Relaxed structures from a DFT study of the reaction B2H6(g) → BH3* + BH3(g) (dissociative adsorption; one BH3 stays on the Ge atom) at the two atoms of one dimer (bare Ge and bare Si) on otherwise H-covered Ge(001)-2×1

They can include metastable forms and reference structures, such as a clean host or a free molecule. Learned potentials proposed many of the starting structures, and made any amorphous part.

A slab (BGe111H49Si), relaxed in r2SCAN+rVV10 with the first 64 atoms held:
162
Lattice="16.001 0 0 0 16.001 0 0 0 27.5" pbc="T T F"
H 2 0.829 6
H 6 0.829 6
H 10.001 0.829 6
H 14.001 0.829 6
H 2 3.171 6
H 6 3.171 6
H 10.001 3.171 6
H 14.001 3.171 6
H 2 4.829 6
H 6 4.829 6
H 10.001 4.829 6
H 14.001 4.829 6
H 2 7.171 6
H 6 7.171 6
H 10.001 7.171 6
H 14.001 7.171 6
H 2 8.83 6
H 6 8.83 6
H 10.001 8.83 6
H 14.001 8.83 6
H 2 11.172 6
H 6 11.172 6
H 10.001 11.172 6
H 14.001 11.172 6
H 2 12.83 6
H 6 12.83 6
H 10.001 12.83 6
H 14.001 12.83 6
H 2 15.172 6
H 6 15.172 6
H 10.001 15.172 6
H 14.001 15.172 6
Ge 2 2 7
Ge 6 2 7
Ge 10.001 2 7
Ge 14.001 2 7
Ge 2 6 7
Ge 6 6 7
Ge 10.001 6 7
Ge 14.001 6 7
Ge 2 10.001 7
Ge 6 10.001 7
Ge 10.001 10.001 7
Ge 14.001 10.001 7
Ge 2 14.001 7
Ge 6 14.001 7
Ge 10.001 14.001 7
Ge 14.001 14.001 7
Ge 0 2 8.414
Ge 4 2 8.414
Ge 8.001 2 8.414
Ge 12.001 2 8.414
Ge 0 6 8.414
Ge 4 6 8.414
Ge 8.001 6 8.414
Ge 12.001 6 8.414
Ge 0 10.001 8.414
Ge 4 10.001 8.414
Ge 8.001 10.001 8.414
Ge 12.001 10.001 8.414
Ge 0 14.001 8.414
Ge 4 14.001 8.414
Ge 8.001 14.001 8.414
Ge 12.001 14.001 8.414
Ge 4.034 0 9.824
Ge 7.972 0 9.825
Ge 12.037 0 9.823
Ge 15.972 0 9.822
Ge 4.025 3.999 9.821
Ge 7.966 4.001 9.822
Ge 12.033 4.004 9.828
Ge 15.967 4 9.822
Ge 4.027 8 9.821
Ge 7.968 8.001 9.819
Ge 12.048 8 9.82
Ge 15.971 8.001 9.82
Ge 4.025 12.002 9.821
Ge 7.966 12 9.822
Ge 12.033 11.997 9.828
Ge 15.967 12.001 9.822
Ge 10.006 0 11.148
Ge 10.006 8.001 11.132
Ge 2.002 0 11.15
Ge 1.996 4.001 11.151
Ge 9.993 3.996 11.153
Ge 1.999 8 11.151
Ge 1.996 12 11.151
Ge 9.993 12.005 11.154
Ge 6.004 0 11.324
Ge 14.006 0 11.32
Ge 5.995 3.991 11.314
Ge 14.004 4.005 11.326
Ge 5.999 8 11.312
Ge 14.013 8.001 11.326
Ge 5.995 12.01 11.314
Ge 14.004 11.996 11.326
Ge 2.001 2 12.513
Ge 10.009 1.997 12.516
Ge 1.995 6 12.514
Ge 10.045 6.017 12.515
Ge 1.995 10 12.514
Ge 10.046 9.984 12.516
Ge 2.001 14.001 12.513
Ge 10.009 14.004 12.516
Ge 6.002 2 12.789
Ge 14.006 2 12.781
Ge 5.976 5.997 12.765
Ge 14.002 6.002 12.791
Ge 5.977 10.004 12.765
Ge 14.003 10 12.79
Ge 6.002 14.001 12.789
Ge 14.006 14.001 12.78
Ge 0.121 2.002 14.074
Ge 3.882 2 14.074
Ge 8.127 1.999 14.073
Ge 11.893 2.011 14.074
Ge 0.118 6.005 14.079
Ge 3.874 5.999 14.074
Ge 8.086 5.954 14.064
Ge 11.905 6.076 14.107
Ge 11.907 9.925 14.107
Ge 0.118 9.996 14.079
Ge 3.875 10.002 14.074
Ge 8.086 10.047 14.064
Ge 0.121 13.999 14.074
Ge 3.882 14.001 14.074
Ge 8.127 14.002 14.073
Ge 11.894 13.99 14.074
Ge 9.039 8 14.949
Ge 0.753 0 15.334
Ge 3.248 0 15.335
Ge 8.767 0 15.338
Ge 11.264 0 15.331
Ge 0.75 4.003 15.337
Ge 3.245 3.998 15.336
Ge 8.806 3.987 15.337
Ge 11.299 4.034 15.328
Ge 0.751 8.001 15.348
Ge 3.247 8.001 15.334
Ge 0.75 11.998 15.337
Ge 3.246 12.002 15.336
Ge 8.807 12.014 15.337
Ge 11.3 11.968 15.328
Si 11.441 8.001 15.502
H 0.218 -0.001 16.776
H 3.786 0.001 16.776
H 8.23 -0.001 16.779
H 11.794 0.001 16.774
H 0.216 3.998 16.778
H 3.789 4.002 16.775
H 8.232 4.025 16.762
H 11.802 4 16.778
H 0.23 8 16.79
H 3.799 8.001 16.769
H 0.216 12.001 16.778
H 3.789 12 16.775
H 8.233 11.974 16.762
H 11.802 12.003 16.777
H 13.367 8.001 17.009
B 12.193 8.003 17.356
H 11.849 6.978 17.894
H 11.852 9.032 17.89

A slab (BGe111H49Si), relaxed in r2SCAN+rVV10 with the first 64 atoms held:
162
Lattice="16.001 0 0 0 16.001 0 0 0 27.5" pbc="T T F"
H 2 0.829 6
H 6 0.829 6
H 10.001 0.829 6
H 14.001 0.829 6
H 2 3.171 6
H 6 3.171 6
H 10.001 3.171 6
H 14.001 3.171 6
H 2 4.829 6
H 6 4.829 6
H 10.001 4.829 6
H 14.001 4.829 6
H 2 7.171 6
H 6 7.171 6
H 10.001 7.171 6
H 14.001 7.171 6
H 2 8.83 6
H 6 8.83 6
H 10.001 8.83 6
H 14.001 8.83 6
H 2 11.172 6
H 6 11.172 6
H 10.001 11.172 6
H 14.001 11.172 6
H 2 12.83 6
H 6 12.83 6
H 10.001 12.83 6
H 14.001 12.83 6
H 2 15.172 6
H 6 15.172 6
H 10.001 15.172 6
H 14.001 15.172 6
Ge 2 2 7
Ge 6 2 7
Ge 10.001 2 7
Ge 14.001 2 7
Ge 2 6 7
Ge 6 6 7
Ge 10.001 6 7
Ge 14.001 6 7
Ge 2 10.001 7
Ge 6 10.001 7
Ge 10.001 10.001 7
Ge 14.001 10.001 7
Ge 2 14.001 7
Ge 6 14.001 7
Ge 10.001 14.001 7
Ge 14.001 14.001 7
Ge 0 2 8.414
Ge 4 2 8.414
Ge 8.001 2 8.414
Ge 12.001 2 8.414
Ge 0 6 8.414
Ge 4 6 8.414
Ge 8.001 6 8.414
Ge 12.001 6 8.414
Ge 0 10.001 8.414
Ge 4 10.001 8.414
Ge 8.001 10.001 8.414
Ge 12.001 10.001 8.414
Ge 0 14.001 8.414
Ge 4 14.001 8.414
Ge 8.001 14.001 8.414
Ge 12.001 14.001 8.414
Ge 4.029 0 9.821
Ge 7.966 0 9.824
Ge 12.03 0 9.824
Ge 15.968 0 9.825
Ge 4.035 4 9.822
Ge 7.971 4.005 9.829
Ge 12.037 4 9.821
Ge 15.976 4 9.821
Ge 4.03 8 9.821
Ge 7.951 8.001 9.819
Ge 12.03 8 9.821
Ge 15.974 8.001 9.82
Ge 4.035 12 9.822
Ge 7.97 11.997 9.828
Ge 12.037 12 9.821
Ge 15.976 12.002 9.821
Ge 1.999 0 11.15
Ge 9.998 0 11.149
Ge 2.004 4 11.15
Ge 9.988 8 11.135
Ge 2.004 12.001 11.149
Ge 10.013 3.998 11.153
Ge 2 8.001 11.15
Ge 10.013 12.003 11.153
Ge 5.995 0 11.319
Ge 13.997 0 11.324
Ge 5.999 4.005 11.327
Ge 14.007 3.992 11.314
Ge 5.988 8.001 11.329
Ge 14.001 8.001 11.31
Ge 5.999 11.997 11.327
Ge 14.007 12.009 11.314
Ge 2 2 12.512
Ge 9.995 1.998 12.516
Ge 2.001 6 12.513
Ge 9.949 6.017 12.518
Ge 2.002 10.001 12.512
Ge 9.95 9.984 12.518
Ge 2 14.001 12.512
Ge 9.995 14.002 12.516
Ge 5.996 1.999 12.781
Ge 14 2.001 12.789
Ge 5.998 6.002 12.793
Ge 14.02 5.999 12.763
Ge 5.999 10 12.793
Ge 14.021 10.002 12.764
Ge 5.996 14.002 12.781
Ge 14 14 12.789
Ge 0.119 2 14.073
Ge 3.88 2.002 14.073
Ge 8.11 2.006 14.072
Ge 11.876 2.006 14.075
Ge 0.122 5.999 14.074
Ge 3.878 6.004 14.076
Ge 11.914 5.981 14.073
Ge 8.095 6.061 14.113
Ge 8.095 9.939 14.113
Ge 0.123 10.002 14.074
Ge 3.878 9.997 14.076
Ge 11.914 10.02 14.073
Ge 0.119 14.001 14.073
Ge 3.88 13.999 14.073
Ge 8.11 13.995 14.072
Ge 11.876 13.995 14.075
Si 10.987 8.001 14.882
Ge 0.753 0 15.334
Ge 3.248 0 15.333
Ge 8.741 0 15.33
Ge 11.238 0 15.338
Ge 0.753 3.998 15.335
Ge 3.248 4.003 15.336
Ge 8.7 4.022 15.328
Ge 11.193 4 15.338
Ge 0.752 8.001 15.334
Ge 3.248 8.001 15.344
Ge 0.753 12.003 15.335
Ge 3.249 11.998 15.336
Ge 8.701 11.978 15.328
Ge 11.193 12.001 15.338
Ge 8.634 7.999 15.564
H 0.214 -0.001 16.774
H 3.782 0.001 16.775
H 8.209 -0.001 16.773
H 11.773 0.001 16.78
H 0.21 4 16.774
H 3.782 4.001 16.777
H 8.2 3.988 16.779
H 11.768 4.041 16.763
H 0.202 8 16.77
H 3.776 8.002 16.785
H 0.211 11.999 16.774
H 3.782 12.001 16.777
H 8.201 12.012 16.779
H 11.769 11.961 16.762
H 6.844 7.984 17.422
B 8.047 7.995 17.573
H 8.524 6.976 18.012
H 8.505 9.022 18.012

A slab (BGe111H49Si), relaxed in r2SCAN+rVV10 with the first 64 atoms held:
162
Lattice="16.001 0 0 0 16.001 0 0 0 27.5" pbc="T T F"
H 2 0.829 6
H 6 0.829 6
H 10.001 0.829 6
H 14.001 0.829 6
H 2 3.171 6
H 6 3.171 6
H 10.001 3.171 6
H 14.001 3.171 6
H 2 4.829 6
H 6 4.829 6
H 10.001 4.829 6
H 14.001 4.829 6
H 2 7.171 6
H 6 7.171 6
H 10.001 7.171 6
H 14.001 7.171 6
H 2 8.83 6
H 6 8.83 6
H 10.001 8.83 6
H 14.001 8.83 6
H 2 11.172 6
H 6 11.172 6
H 10.001 11.172 6
H 14.001 11.172 6
H 2 12.83 6
H 6 12.83 6
H 10.001 12.83 6
H 14.001 12.83 6
H 2 15.172 6
H 6 15.172 6
H 10.001 15.172 6
H 14.001 15.172 6
Ge 2 2 7
Ge 6 2 7
Ge 10.001 2 7
Ge 14.001 2 7
Ge 2 6 7
Ge 6 6 7
Ge 10.001 6 7
Ge 14.001 6 7
Ge 2 10.001 7
Ge 6 10.001 7
Ge 10.001 10.001 7
Ge 14.001 10.001 7
Ge 2 14.001 7
Ge 6 14.001 7
Ge 10.001 14.001 7
Ge 14.001 14.001 7
Ge 0 2 8.414
Ge 4 2 8.414
Ge 8.001 2 8.414
Ge 12.001 2 8.414
Ge 0 6 8.414
Ge 4 6 8.414
Ge 8.001 6 8.414
Ge 12.001 6 8.414
Ge 0 10.001 8.414
Ge 4 10.001 8.414
Ge 8.001 10.001 8.414
Ge 12.001 10.001 8.414
Ge 0 14.001 8.414
Ge 4 14.001 8.414
Ge 8.001 14.001 8.414
Ge 12.001 14.001 8.414
Ge 4.031 0 9.822
Ge 7.97 0 9.824
Ge 12.03 0 9.824
Ge 15.969 0 9.824
Ge 4.033 4.001 9.824
Ge 7.965 3.998 9.817
Ge 12.038 3.997 9.816
Ge 15.971 4.001 9.823
Ge 4.033 8 9.825
Ge 7.97 8.001 9.827
Ge 12.024 8 9.827
Ge 15.968 8.001 9.825
Ge 4.033 12 9.824
Ge 7.965 12.003 9.817
Ge 12.038 12.004 9.816
Ge 15.971 12 9.823
Ge 2 0 11.149
Ge 10.002 3.987 11.125
Ge 2.001 12 11.15
Ge 10.002 12.014 11.125
Ge 10 0 11.154
Ge 2.001 4.001 11.15
Ge 2 8 11.15
Ge 9.996 8 11.167
Ge 6 0 11.32
Ge 13.998 0 11.322
Ge 6.003 4.004 11.324
Ge 14.001 4 11.321
Ge 6.002 8.001 11.327
Ge 13.995 8 11.322
Ge 6.003 11.997 11.324
Ge 14 12.001 11.321
Ge 2 2 12.512
Ge 9.999 2.003 12.508
Ge 2.001 6.001 12.514
Ge 9.992 5.971 12.499
Ge 2.001 10 12.514
Ge 9.992 10.03 12.499
Ge 2 14.001 12.512
Ge 9.999 13.998 12.508
Ge 5.999 2 12.781
Ge 14 2.001 12.785
Ge 6.008 6.002 12.794
Ge 14 6.001 12.785
Ge 6.008 10 12.794
Ge 14.001 10 12.785
Ge 5.999 14.001 12.781
Ge 14 14 12.785
Ge 0.118 2 14.072
Ge 3.882 2 14.072
Ge 8.118 2 14.069
Ge 11.879 2.004 14.071
Ge 0.119 6.001 14.075
Ge 3.883 6.001 14.075
Ge 8.134 5.996 14.083
Ge 11.873 5.969 14.075
Ge 0.119 10.001 14.075
Ge 3.883 10 14.074
Ge 8.134 10.005 14.083
Ge 11.873 10.032 14.074
Ge 0.118 14.001 14.072
Ge 3.882 14 14.072
Ge 8.118 14 14.069
Ge 11.879 13.996 14.071
Si 11.065 8 15.04
Ge 0.752 0 15.333
Ge 3.248 0 15.332
Ge 8.751 0 15.327
Ge 11.245 0 15.328
Ge 0.753 3.999 15.335
Ge 3.248 4 15.334
Ge 8.737 3.992 15.349
Ge 0.753 8.001 15.336
Ge 3.248 8.001 15.336
Ge 0.753 12.002 15.335
Ge 3.248 12.001 15.334
Ge 8.737 12.009 15.349
Ge 11.228 3.986 15.359
Ge 8.655 8 15.393
Ge 11.227 12.014 15.359
H 11.33 8.002 16.629
H 0.216 -0.001 16.775
H 3.783 0.001 16.775
H 8.215 -0.001 16.769
H 11.781 0.001 16.77
H 0.216 3.998 16.777
H 3.783 3.999 16.777
H 8.204 3.981 16.791
H 11.782 3.995 16.793
H 0.215 8 16.778
H 3.783 8.001 16.779
H 0.217 12.002 16.776
H 3.783 12.003 16.776
H 8.203 12.018 16.79
H 11.781 12.006 16.793
B 9.98 8 17.03
H 9.986 6.957 17.616
H 9.984 9.044 17.616

A slab (BGe111H49Si), relaxed in r2SCAN+rVV10 with the first 64 atoms held:
162
Lattice="16.001 0 0 0 16.001 0 0 0 27.5" pbc="T T F"
H 2 0.829 6
H 6 0.829 6
H 10.001 0.829 6
H 14.001 0.829 6
H 2 3.171 6
H 6 3.171 6
H 10.001 3.171 6
H 14.001 3.171 6
H 2 4.829 6
H 6 4.829 6
H 10.001 4.829 6
H 14.001 4.829 6
H 2 7.171 6
H 6 7.171 6
H 10.001 7.171 6
H 14.001 7.171 6
H 2 8.83 6
H 6 8.83 6
H 10.001 8.83 6
H 14.001 8.83 6
H 2 11.172 6
H 6 11.172 6
H 10.001 11.172 6
H 14.001 11.172 6
H 2 12.83 6
H 6 12.83 6
H 10.001 12.83 6
H 14.001 12.83 6
H 2 15.172 6
H 6 15.172 6
H 10.001 15.172 6
H 14.001 15.172 6
Ge 2 2 7
Ge 6 2 7
Ge 10.001 2 7
Ge 14.001 2 7
Ge 2 6 7
Ge 6 6 7
Ge 10.001 6 7
Ge 14.001 6 7
Ge 2 10.001 7
Ge 6 10.001 7
Ge 10.001 10.001 7
Ge 14.001 10.001 7
Ge 2 14.001 7
Ge 6 14.001 7
Ge 10.001 14.001 7
Ge 14.001 14.001 7
Ge 0 2 8.414
Ge 4 2 8.414
Ge 8.001 2 8.414
Ge 12.001 2 8.414
Ge 0 6 8.414
Ge 4 6 8.414
Ge 8.001 6 8.414
Ge 12.001 6 8.414
Ge 0 10.001 8.414
Ge 4 10.001 8.414
Ge 8.001 10.001 8.414
Ge 12.001 10.001 8.414
Ge 0 14.001 8.414
Ge 4 14.001 8.414
Ge 8.001 14.001 8.414
Ge 12.001 14.001 8.414
Ge 4.033 0 9.824
Ge 7.972 0 9.824
Ge 12.033 0 9.822
Ge 15.971 0 9.822
Ge 4.029 4 9.821
Ge 7.966 3.998 9.817
Ge 12.038 3.997 9.816
Ge 15.968 4.001 9.823
Ge 4.032 8 9.826
Ge 7.977 8.001 9.828
Ge 12.026 8 9.83
Ge 15.966 8.001 9.824
Ge 4.028 12.001 9.821
Ge 7.966 12.003 9.817
Ge 12.038 12.003 9.816
Ge 15.968 12 9.823
Ge 2.001 0 11.149
Ge 10.003 3.987 11.127
Ge 1.999 12 11.15
Ge 10.003 12.014 11.128
Ge 10.004 0 11.152
Ge 1.999 4.001 11.15
Ge 1.998 8 11.15
Ge 9.999 8.001 11.175
Ge 6.003 0 11.322
Ge 14.002 0 11.319
Ge 5.998 3.996 11.317
Ge 14 4.003 11.323
Ge 6.007 8.001 11.323
Ge 13.998 8 11.326
Ge 5.998 12.005 11.316
Ge 14 11.998 11.323
Ge 2.001 2 12.512
Ge 10.006 2.002 12.508
Ge 1.996 6 12.513
Ge 10.013 5.968 12.507
Ge 1.996 10.001 12.513
Ge 10.013 10.032 12.507
Ge 2.001 14.001 12.512
Ge 10.006 13.999 12.508
Ge 6.002 2 12.786
Ge 14.003 2.001 12.78
Ge 5.989 5.995 12.781
Ge 13.991 6 12.791
Ge 5.99 10.007 12.781
Ge 13.992 10.001 12.791
Ge 6.002 14 12.786
Ge 14.003 14 12.78
Ge 0.119 2 14.072
Ge 3.882 2 14.073
Ge 8.125 1.996 14.069
Ge 11.887 2.005 14.07
Ge 8.115 5.919 14.063
Ge 0.114 6.001 14.073
Ge 3.876 5.999 14.076
Ge 11.877 6.017 14.094
Ge 0.114 10.001 14.073
Ge 3.876 10.002 14.076
Ge 11.878 9.984 14.094
Ge 8.115 10.082 14.063
Ge 0.119 14.001 14.071
Ge 3.882 14.001 14.073
Ge 8.125 14.005 14.069
Ge 11.887 13.995 14.07
Ge 8.919 8 15.043
Ge 0.752 0 15.332
Ge 3.248 0 15.334
Ge 8.761 0 15.329
Ge 11.256 0 15.327
Ge 0.75 4 15.334
Ge 3.245 3.998 15.336
Ge 0.749 8.001 15.335
Ge 3.245 8.001 15.336
Si 11.303 8.001 15.309
Ge 0.75 12.001 15.334
Ge 3.245 12.003 15.336
Ge 8.778 3.965 15.366
Ge 11.269 4.001 15.351
Ge 8.778 12.036 15.366
Ge 11.27 12 15.351
H 8.838 8 16.737
H 0.217 -0.001 16.774
H 3.784 0 16.775
H 8.222 0 16.77
H 11.79 0.001 16.77
H 0.215 3.997 16.776
H 3.783 4 16.777
H 8.22 3.977 16.798
H 11.799 3.982 16.793
H 0.215 8 16.777
H 3.783 8.001 16.777
H 0.215 12.003 16.776
H 3.782 12.002 16.777
H 8.22 12.022 16.798
H 11.8 12.02 16.793
B 10.223 8.003 17.042
H 10.241 6.963 17.639
H 10.238 9.046 17.633

A slab (BGe111H49Si), relaxed in r2SCAN+rVV10 with the first 64 atoms held:
162
Lattice="16.001 0 0 0 16.001 0 0 0 27.5" pbc="T T F"
H 2 0.829 6
H 6 0.829 6
H 10.001 0.829 6
H 14.001 0.829 6
H 2 3.171 6
H 6 3.171 6
H 10.001 3.171 6
H 14.001 3.171 6
H 2 4.829 6
H 6 4.829 6
H 10.001 4.829 6
H 14.001 4.829 6
H 2 7.171 6
H 6 7.171 6
H 10.001 7.171 6
H 14.001 7.171 6
H 2 8.83 6
H 6 8.83 6
H 10.001 8.83 6
H 14.001 8.83 6
H 2 11.172 6
H 6 11.172 6
H 10.001 11.172 6
H 14.001 11.172 6
H 2 12.83 6
H 6 12.83 6
H 10.001 12.83 6
H 14.001 12.83 6
H 2 15.172 6
H 6 15.172 6
H 10.001 15.172 6
H 14.001 15.172 6
Ge 2 2 7
Ge 6 2 7
Ge 10.001 2 7
Ge 14.001 2 7
Ge 2 6 7
Ge 6 6 7
Ge 10.001 6 7
Ge 14.001 6 7
Ge 2 10.001 7
Ge 6 10.001 7
Ge 10.001 10.001 7
Ge 14.001 10.001 7
Ge 2 14.001 7
Ge 6 14.001 7
Ge 10.001 14.001 7
Ge 14.001 14.001 7
Ge 0 2 8.414
Ge 4 2 8.414
Ge 8.001 2 8.414
Ge 12.001 2 8.414
Ge 0 6 8.414
Ge 4 6 8.414
Ge 8.001 6 8.414
Ge 12.001 6 8.414
Ge 0 10.001 8.414
Ge 4 10.001 8.414
Ge 8.001 10.001 8.414
Ge 12.001 10.001 8.414
Ge 0 14.001 8.414
Ge 4 14.001 8.414
Ge 8.001 14.001 8.414
Ge 12.001 14.001 8.414
Ge 4.031 0 9.822
Ge 7.97 0 9.823
Ge 12.03 0 9.824
Ge 15.969 0 9.824
Ge 4.033 4.001 9.824
Ge 7.965 3.998 9.817
Ge 12.038 3.997 9.816
Ge 15.971 4.001 9.823
Ge 4.033 8 9.825
Ge 7.97 8.001 9.827
Ge 12.024 8 9.827
Ge 15.969 8.001 9.825
Ge 4.033 12 9.824
Ge 7.965 12.003 9.817
Ge 12.038 12.003 9.816
Ge 15.971 12 9.823
Ge 2 0 11.149
Ge 10.002 3.987 11.125
Ge 10.002 12.015 11.125
Ge 10 0 11.154
Ge 2.001 4.001 11.15
Ge 2 8 11.151
Ge 9.996 8.001 11.167
Ge 2.001 12 11.15
Ge 6 0 11.32
Ge 13.998 0 11.322
Ge 6.003 4.004 11.324
Ge 14.001 4 11.321
Ge 6.002 8.001 11.327
Ge 13.995 8 11.322
Ge 6.003 11.997 11.324
Ge 14.001 12.001 11.321
Ge 2 2 12.512
Ge 10 2.003 12.509
Ge 2 6 12.514
Ge 9.993 5.971 12.499
Ge 2.001 10 12.514
Ge 9.992 10.03 12.498
Ge 2 14.001 12.513
Ge 9.999 13.998 12.509
Ge 6 2.001 12.781
Ge 14.001 2.001 12.785
Ge 6.008 6.002 12.795
Ge 14.001 6.001 12.786
Ge 6.008 10 12.794
Ge 14.001 10 12.785
Ge 6 14.001 12.782
Ge 14 13.999 12.785
Ge 0.119 2 14.072
Ge 3.882 2 14.072
Ge 8.118 2.001 14.069
Ge 11.88 2.004 14.072
Ge 0.119 6 14.076
Ge 3.883 6.001 14.075
Ge 8.134 5.997 14.083
Ge 11.873 5.969 14.075
Ge 0.119 10.001 14.076
Ge 3.883 10 14.075
Ge 8.134 10.005 14.082
Ge 11.872 10.032 14.074
Ge 0.118 14.001 14.072
Ge 3.882 14 14.072
Ge 8.118 14.001 14.069
Ge 11.88 13.996 14.072
Si 11.064 8.001 15.039
Ge 0.753 0 15.333
Ge 3.248 0 15.333
Ge 8.751 0.001 15.328
Ge 11.246 0 15.329
Ge 0.753 3.999 15.335
Ge 3.248 4 15.334
Ge 8.738 3.992 15.349
Ge 0.753 8.001 15.336
Ge 3.248 8.001 15.337
Ge 0.753 12.002 15.335
Ge 3.248 12 15.335
Ge 8.737 12.009 15.348
Ge 11.228 3.986 15.359
Ge 8.651 8.001 15.394
Ge 11.228 12.014 15.359
H 11.33 8.004 16.628
H 0.216 0 16.775
H 3.783 0.001 16.775
H 8.215 0 16.77
H 11.782 0 16.771
H 0.217 3.998 16.777
H 3.783 3.999 16.777
H 8.204 3.982 16.791
H 11.782 3.996 16.793
H 0.215 8 16.778
H 3.783 8.001 16.779
H 0.216 12.002 16.776
H 3.783 12.003 16.777
H 8.203 12.018 16.79
H 11.782 12.005 16.793
B 9.982 8.004 17.029
H 9.984 6.962 17.617
H 9.984 9.048 17.612
